Mg3AsSb (Pmm2)

The formula and the starting structure were drawn at random, so another structure may well be more stable.

Method
We optimised the atoms and lattice with plane-wave r2SCAN in VASP, keeping the symmetry. For comparison we relaxed it with PBEsol (VASP) and the machine-learned potential PET-OMat-S.

Computing times, on virtual CPUs of a shared Intel Xeon server
Method | k-points | One run
r2SCAN (VASP) | 6×5×4 | not given
r2SCAN (GPAW) | 6×5×4 | 2.8 min on 2 CPUs
PBEsol (VASP) | 6×5×4 | not given
SCAN (GPAW) | 6×5×4 | 2.4 min on 2 CPUs
PET-OMat-S | n/a | under 1 s on 1 CPU
One run is the wall time to compute the 5-atom cell from scratch, at fixed geometry with those k-points, plus any analysis of its bands, orbitals and charges, which differs between methods.

Structure
The crystal is orthorhombic (Pmm2). Its primitive cell in extended XYZ format, in Å:
5
Lattice="4.3804 0 0 0 4.6145 0 0 0 6.5142" pbc="T T T"
Mg 2.19 2.307 0.825
Mg 2.19 2.307 4.008
Mg 0 0 1.023
As 0 2.307 2.396
Sb 2.19 0 5.714

Properties
Method | Formation energy (eV/atom) | Bulk modulus (GPa) | Shear modulus (GPa)
r2SCAN | −0.590 | n/a | n/a
PBEsol | −0.427 | 43 | 21
PET-OMat-S | −0.440 | 39 | 22

Stability
At 0 K, PBEsol finds no imaginary vibration at the zone centre.